Relaxed crystal structures

Mn2FeAl (Imm2), relaxed in r2SCAN:
{"group": "Imm2", "cell": {"a": 3.42, "b": 3.987, "c": 7.6}, "sites": [["Mn", "2a", 0, 0, 0], ["Mn", "2b", 0, 0.5, 0.2493], ["Fe", "2a", 0, 0, 0.5086], ["Al", "2b", 0, 0.5, 0.7543]]}

Mn2ZnGa (P4/mmm), relaxed in r2SCAN:
{"group": "P4/mmm", "cell": {"a": 3.956, "c": 3.64}, "sites": [["Mn", "2e", 0, 0.5, 0.5], ["Zn", "1a", 0, 0, 0], ["Ga", "1c", 0.5, 0.5, 0]]}

Mn2ZnN (Cmcm), relaxed in r2SCAN:
{"group": "Cmcm", "cell": {"a": 2.85, "b": 15.996, "c": 4.122}, "sites": [["Mn", "4c", 0, 0.1125, 0.25], ["Mn", "4c", 0, 0.2929, 0.25], ["Zn", "4c", 0, 0.4591, 0.25], ["N", "4c", 0, 0.7009, 0.25]]}

Mn2ZnN (Cmcm), relaxed in r2SCAN:
{"group": "Cmcm", "cell": {"a": 2.997, "b": 4.801, "c": 13.096}, "sites": [["Mn", "8f", 0, 0.3342, 0.0876], ["Zn", "4c", 0, 0.68, 0.25], ["N", "4a", 0, 0, 0]]}

Mn2GaC (P63/mmc), relaxed in r2SCAN:
{"group": "P6_3/mmc", "cell": {"a": 2.881, "c": 12.56}, "sites": [["Mn", "4f", "1/3", "2/3", 0.5855], ["Ga", "2c", "1/3", "2/3", 0.25], ["C", "2a", 0, 0, 0]]}
